Relaxed point defects in CaSrSe2 (R-3m)

Each is one defect in a periodic cell, named by the atoms that it adds and removes. Nearby atoms may have rearranged, and its site needn't be the most stable one. Unless it was free, the lattice is the bulk crystal's, which may come from another functional.

Ca in place of one Se atom (Ca13Se23Sr12, charge +3, atomic moments summing to 0.2 μB), relaxed in r2SCAN+rVV10:
48
Lattice="-8.5912 2.4801 -7.0212 -2.1478 -8.6802 -7.0212 -10.739 1.24 7.0212" pbc="T T T"
Sr -10.753 -3.66 -10.604
Se -6.441 -6.235 -8.678
Se -12.893 -2.482 -8.719
Se -8.62 -2.461 -8.679
Ca -10.723 -6.19 -7.074
Ca -10.742 -1.21 -7.057
Ca -17.267 -4.949 -7.029
Ca -13.424 -4.685 -7.007
Ca -8.058 -4.652 -6.957
Ca -8.6 2.476 -7.01
Se -8.701 -7.381 -5.551
Se -10.744 -3.842 -5.551
Se -4.308 -7.435 -5.355
Se -12.909 -0.012 -5.388
Se -8.594 -0.012 -5.356
Se -19.377 -3.745 -5.33
Se -15.196 -3.653 -5.267
Se -6.256 -3.61 -5.264
Sr -6.451 -6.184 -3.556
Sr -8.582 -2.493 -3.555
Sr -10.785 1.214 -3.601
Sr -6.4 1.199 -3.583
Sr -15.018 -6.199 -3.513
Sr -12.924 -2.485 -3.526
Sr -4.193 -2.42 -3.481
Sr -15.059 1.211 -3.526
Sr -10.733 -6.196 -3.41
Sr -17.255 -2.522 -3.43
Se -12.889 -4.964 -1.696
Se -8.58 -4.953 -1.685
Se -10.747 -1.27 -1.736
Se -15.044 -1.245 -1.682
Se -6.448 -1.243 -1.698
Se -2.1 -1.212 -1.672
Se -17.187 2.481 -1.695
Se -12.917 2.489 -1.738
Ca -12.908 -0.011 -0.068
Ca -10.772 -3.798 -0.009
Ca -14.941 -3.706 -0.009
Ca -6.451 -3.723 -0.022
Ca -8.621 -0.603 0.015
Ca -4.271 -0.017 -0.036
Ca -17.124 0.075 -0.009
Se -10.628 1.304 1.445
Se -12.834 -2.445 1.646
Se -14.98 1.27 1.646
Se -8.615 -2.653 1.755
Sr -10.73 -1.225 3.509

Ca in place of one Se atom (Ca13Se23Sr12, charge +1, atomic moments summing to 0.3 μB), relaxed in r2SCAN+rVV10:
48
Lattice="-8.5912 2.4801 -7.0212 -2.1478 -8.6802 -7.0212 -10.739 1.24 7.0212" pbc="T T T"
Sr -10.769 -3.719 -10.489
Se -6.347 -6.228 -8.699
Se -12.934 -2.382 -8.733
Se -8.57 -2.381 -8.701
Ca -10.744 -6.201 -7.317
Ca -13.377 -4.687 -7.11
Ca -8.112 -4.68 -7.051
Ca -10.741 -1.197 -7.063
Ca -17.279 -4.948 -7.035
Se -8.681 -7.387 -5.569
Se -10.739 -3.818 -5.569
Se -4.298 -7.442 -5.373
Se -12.866 0.013 -5.364
Se -8.593 0 -5.373
Se -19.384 -3.75 -5.345
Se -15.175 -3.657 -5.31
Se -6.289 -3.63 -5.314
Sr -15.008 -6.203 -3.565
Sr -6.446 -6.195 -3.577
Sr -12.91 -2.485 -3.572
Sr -8.588 -2.483 -3.576
Sr -15.052 1.224 -3.573
Sr -10.721 -6.188 -3.515
Sr -17.253 -2.519 -3.47
Sr -4.204 -2.426 -3.529
Sr -6.458 1.216 -3.466
Sr -10.696 1.266 -3.453
Se -12.874 -4.978 -1.729
Se -8.586 -4.956 -1.704
Se -10.797 -1.347 -1.727
Se -6.383 -1.328 -1.71
Se -15.045 -1.246 -1.704
Se -2.099 -1.21 -1.707
Se -17.193 2.501 -1.73
Se -13.012 2.484 -1.732
Ca -8.599 -0.557 -0.084
Ca -12.917 -0.016 -0.068
Ca -10.777 -3.807 -0.013
Ca -14.935 -3.722 -0.017
Ca -6.43 -3.711 -0.024
Ca -4.261 -0.02 -0.042
Ca -0.01 -0.004 -0.005
Ca -17.134 0.089 -0.017
Se -10.651 1.293 1.443
Se -12.842 -2.474 1.645
Se -15.008 1.279 1.645
Se -8.608 -2.632 1.711
Sr -10.729 -1.212 3.456

Se in place of one Ca atom (Ca24Se51Sr25, charge +2), relaxed in r2SCAN+rVV10:
100
Lattice="-10.739 -6.2002 7.0212 0 12.4003 7.0212 -10.739 6.2002 -7.0212" pbc="T T T"
Sr -12.902 4.951 -3.479
Sr -8.578 4.952 -3.479
Sr -10.74 8.697 -3.479
Se -17.198 2.474 -1.66
Se -12.882 2.479 -1.674
Se -8.598 2.479 -1.675
Se -4.282 2.473 -1.66
Se -15.033 6.21 -1.675
Se -10.74 6.2 -1.676
Se -6.447 6.211 -1.675
Se -12.894 9.915 -1.675
Se -8.586 9.915 -1.675
Se -10.74 13.659 -1.66
Ca -17.153 0.002 -0.001
Ca -12.891 0.001 -0.001
Ca -8.59 0.001 -0.001
Ca -4.327 0.001 -0.001
Se -0.002 0.001 -0.003
Ca -15.034 3.723 0
Ca -10.74 3.725 0.01
Ca -6.446 3.723 -0.001
Ca -2.164 3.747 0
Ca -12.884 7.438 0.01
Ca -8.597 7.438 0.009
Ca -4.295 7.439 -0.001
Ca -10.74 11.16 0
Ca -6.446 11.164 -0.001
Ca -8.578 14.856 -0.002
Se -19.505 1.139 1.526
Se -1.974 1.138 1.525
Se -10.74 16.323 1.524
Se -15.062 1.242 1.666
Se -10.74 1.232 1.665
Se -6.418 1.242 1.666
Se -17.195 4.939 1.666
Se -4.285 4.939 1.666
Se -12.893 4.957 1.662
Se -8.587 4.957 1.662
Se -15.043 8.686 1.665
Se -10.74 8.688 1.662
Se -6.438 8.686 1.665
Se -12.874 12.424 1.666
Se -8.606 12.424 1.666
Sr -15.039 -1.245 3.509
Sr -10.74 -1.221 3.486
Sr -6.441 -1.245 3.509
Sr -17.165 2.492 3.533
Sr -12.887 2.482 3.511
Sr -8.593 2.482 3.511
Sr -4.315 2.492 3.533
Sr -19.338 6.202 3.509
Sr -15.033 6.201 3.51
Sr -10.74 6.201 3.51
Sr -6.447 6.201 3.51
Sr -2.142 6.202 3.509
Sr -17.165 9.911 3.486
Sr -12.887 9.92 3.51
Sr -8.594 9.921 3.51
Sr -4.315 9.91 3.485
Sr -15.04 13.647 3.51
Sr -10.74 13.623 3.533
Sr -6.44 13.647 3.509
Se -12.873 -0.021 5.354
Se -8.606 -0.022 5.354
Se -15.043 3.717 5.355
Se -10.74 3.715 5.359
Se -6.438 3.717 5.356
Se -12.892 7.445 5.359
Se -8.587 7.445 5.359
Se -17.196 7.464 5.353
Se -4.285 7.464 5.353
Se -15.062 11.161 5.354
Se -10.74 11.17 5.356
Se -6.417 11.16 5.353
Se -10.74 -3.922 5.495
Se -19.508 11.265 5.494
Se -1.972 11.265 5.494
Ca -8.576 -2.454 7.021
Ca -10.74 1.243 7.02
Ca -6.446 1.239 7.021
Ca -12.883 4.964 7.01
Ca -8.597 4.964 7.01
Ca -4.295 4.964 7.021
Ca -15.034 8.68 7.019
Ca -10.74 8.677 7.009
Ca -6.446 8.68 7.02
Ca -2.164 8.655 7.02
Se -10.74 -1.256 8.679
Se -12.893 2.489 8.694
Se -8.587 2.489 8.694
Se -15.032 6.192 8.694
Se -10.74 6.202 8.695
Se -6.448 6.192 8.694
Se -17.198 9.929 8.678
Se -12.881 9.922 8.693
Se -8.599 9.922 8.694
Se -4.282 9.929 8.678
Sr -10.74 3.706 10.497
Sr -12.902 7.451 10.497
Sr -8.578 7.451 10.498

One Sr vacancy (Ca25Se50Sr24, charge -2), relaxed in r2SCAN+rVV10:
99
Lattice="-10.739 -6.2002 7.0212 0 12.4003 7.0212 -10.739 6.2002 -7.0212" pbc="T T T"
Sr -12.886 4.961 -3.504
Sr -8.591 4.961 -3.503
Sr -10.739 8.68 -3.503
Se -17.186 2.478 -1.667
Se -12.876 2.473 -1.68
Se -8.601 2.473 -1.68
Se -4.292 2.478 -1.668
Se -15.036 6.213 -1.68
Se -10.739 6.2 -1.694
Se -6.441 6.213 -1.68
Se -12.899 9.916 -1.68
Se -8.579 9.917 -1.68
Se -10.739 13.645 -1.667
Ca -17.162 0.001 0.001
Ca -12.882 0.001 0.001
Ca -8.595 0 0
Ca -4.316 0 0.001
Ca 0 0 0.001
Ca -15.021 3.728 -0.001
Ca -6.457 3.728 -0.001
Ca -2.158 3.739 0.001
Ca -4.298 7.445 0.001
Ca -10.739 11.144 -0.001
Ca -6.441 11.156 0.001
Ca -8.58 14.863 0.001
Ca -10.739 3.776 0.062
Ca -12.838 7.413 0.062
Ca -8.639 7.413 0.059
Se -12.941 4.929 1.6
Se -8.537 4.93 1.6
Se -10.738 8.742 1.6
Se -19.326 1.243 1.654
Se -15.026 1.239 1.668
Se -10.738 1.239 1.658
Se -6.452 1.239 1.667
Se -2.152 1.243 1.654
Se -17.179 4.968 1.668
Se -4.299 4.969 1.667
Se -15.036 8.682 1.658
Se -6.442 8.681 1.659
Se -12.892 12.394 1.667
Se -8.586 12.394 1.667
Se -10.739 16.115 1.654
Sr -15.026 -1.225 3.511
Sr -10.739 -1.221 3.515
Sr -6.452 -1.226 3.511
Sr -17.166 2.49 3.507
Sr -4.312 2.49 3.507
Sr -12.831 2.575 3.511
Sr -8.646 2.575 3.511
Sr -19.313 6.201 3.511
Sr -14.925 6.201 3.511
Sr -6.553 6.2 3.512
Sr -2.165 6.2 3.511
Sr -12.832 9.826 3.511
Sr -8.646 9.826 3.512
Sr -17.166 9.911 3.515
Sr -4.311 9.911 3.515
Sr -15.026 13.627 3.511
Sr -10.738 13.622 3.508
Sr -6.452 13.626 3.511
Se -10.739 -3.714 5.368
Se -12.892 0.008 5.355
Se -8.585 0.007 5.355
Se -15.035 3.72 5.364
Se -10.74 3.659 5.423
Se -6.441 3.719 5.365
Se -17.179 7.432 5.355
Se -4.298 7.433 5.355
Se -12.941 7.471 5.422
Se -8.537 7.472 5.423
Se -19.325 11.158 5.368
Se -15.026 11.162 5.355
Se -10.739 11.162 5.365
Se -6.451 11.162 5.355
Se -2.152 11.158 5.368
Ca -8.581 -2.462 7.022
Ca -6.441 1.244 7.022
Ca -10.739 1.257 7.023
Ca -12.839 4.988 6.963
Ca -8.639 4.988 6.961
Ca -4.298 4.957 7.021
Ca -10.74 8.625 6.96
Ca -15.02 8.673 7.023
Ca -6.457 8.673 7.023
Ca -2.158 8.663 7.022
Se -10.739 -1.244 8.69
Se -12.898 2.485 8.702
Se -8.579 2.485 8.702
Se -15.037 6.188 8.702
Se -10.738 6.201 8.716
Se -6.442 6.188 8.702
Se -17.186 9.923 8.69
Se -12.877 9.928 8.702
Se -8.601 9.928 8.702
Se -4.292 9.923 8.69
Sr -10.739 3.721 10.526
Sr -12.886 7.44 10.526
Sr -8.592 7.44 10.526

One Ca vacancy (Ca24Se50Sr25, charge -2), relaxed in r2SCAN+rVV10:
99
Lattice="-10.739 -6.2002 7.0212 0 12.4003 7.0212 -10.739 6.2002 -7.0212" pbc="T T T"
Sr -12.848 4.982 -3.602
Sr -8.63 4.982 -3.602
Sr -10.739 8.635 -3.603
Se -17.167 2.489 -1.666
Se -12.891 2.487 -1.663
Se -8.587 2.487 -1.663
Se -4.313 2.491 -1.668
Se -15.03 6.194 -1.663
Se -10.738 6.201 -1.672
Se -6.448 6.193 -1.662
Se -12.879 9.92 -1.663
Se -8.599 9.92 -1.662
Se -10.738 13.621 -1.668
Ca -17.249 -0.001 0.002
Ca -12.894 0.001 0
Ca -8.583 0 0
Ca -4.228 0.001 -0.002
Ca -15.034 3.72 -0.005
Ca -10.739 3.729 -0.026
Ca -6.444 3.72 -0.004
Ca -2.112 3.659 0
Ca -12.879 7.435 -0.026
Ca -8.599 7.435 -0.025
Ca -4.291 7.434 0
Ca -10.739 11.16 -0.004
Ca -6.447 11.167 0
Ca -8.626 14.942 0
Se -10.738 1.262 1.649
Se -15.016 8.67 1.649
Se -6.463 8.669 1.649
Se -15.017 1.243 1.662
Se -6.46 1.241 1.662
Se -19.24 1.291 1.713
Se -2.238 1.29 1.712
Se -17.171 4.974 1.662
Se -12.882 4.963 1.668
Se -8.596 4.962 1.668
Se -4.305 4.973 1.661
Se -10.74 8.674 1.668
Se -12.894 12.385 1.662
Se -8.585 12.386 1.661
Se -10.74 16.018 1.712
Sr -15.032 -1.236 3.51
Sr -10.738 -1.227 3.505
Sr -6.444 -1.238 3.511
Sr -17.17 2.487 3.517
Sr -12.889 2.474 3.511
Sr -8.588 2.475 3.511
Sr -4.307 2.487 3.516
Sr -19.326 6.2 3.51
Sr -15.04 6.201 3.511
Sr -10.739 6.2 3.511
Sr -6.437 6.199 3.51
Sr -2.152 6.2 3.511
Sr -17.171 9.914 3.505
Sr -12.89 9.926 3.511
Sr -8.589 9.926 3.51
Sr -4.307 9.913 3.504
Sr -15.033 13.638 3.511
Sr -10.739 13.628 3.516
Sr -6.445 13.636 3.511
Se -10.738 -3.618 5.309
Se -19.24 11.11 5.31
Se -2.237 11.109 5.309
Se -12.893 0.015 5.36
Se -8.584 0.015 5.359
Se -15.015 3.731 5.372
Se -10.738 3.726 5.353
Se -6.462 3.731 5.373
Se -17.172 7.427 5.36
Se -12.881 7.438 5.353
Se -8.595 7.438 5.353
Se -4.307 7.427 5.36
Se -10.739 11.139 5.372
Se -15.017 11.159 5.359
Se -6.461 11.158 5.36
Ca -8.626 -2.538 7.023
Ca -10.738 1.24 7.025
Ca -6.447 1.233 7.021
Ca -12.878 4.965 7.046
Ca -8.599 4.965 7.047
Ca -4.292 4.967 7.021
Ca -15.034 8.681 7.025
Ca -10.738 8.671 7.047
Ca -6.443 8.68 7.027
Ca -2.113 8.738 7.019
Se -10.739 -1.22 8.689
Se -12.878 2.48 8.684
Se -8.599 2.48 8.684
Se -15.03 6.207 8.684
Se -10.739 6.2 8.693
Se -6.447 6.207 8.684
Se -17.165 9.91 8.689
Se -12.89 9.914 8.684
Se -8.587 9.913 8.684
Se -4.311 9.911 8.687
Sr -10.738 3.765 10.624
Sr -12.848 7.418 10.623
Sr -8.63 7.418 10.624
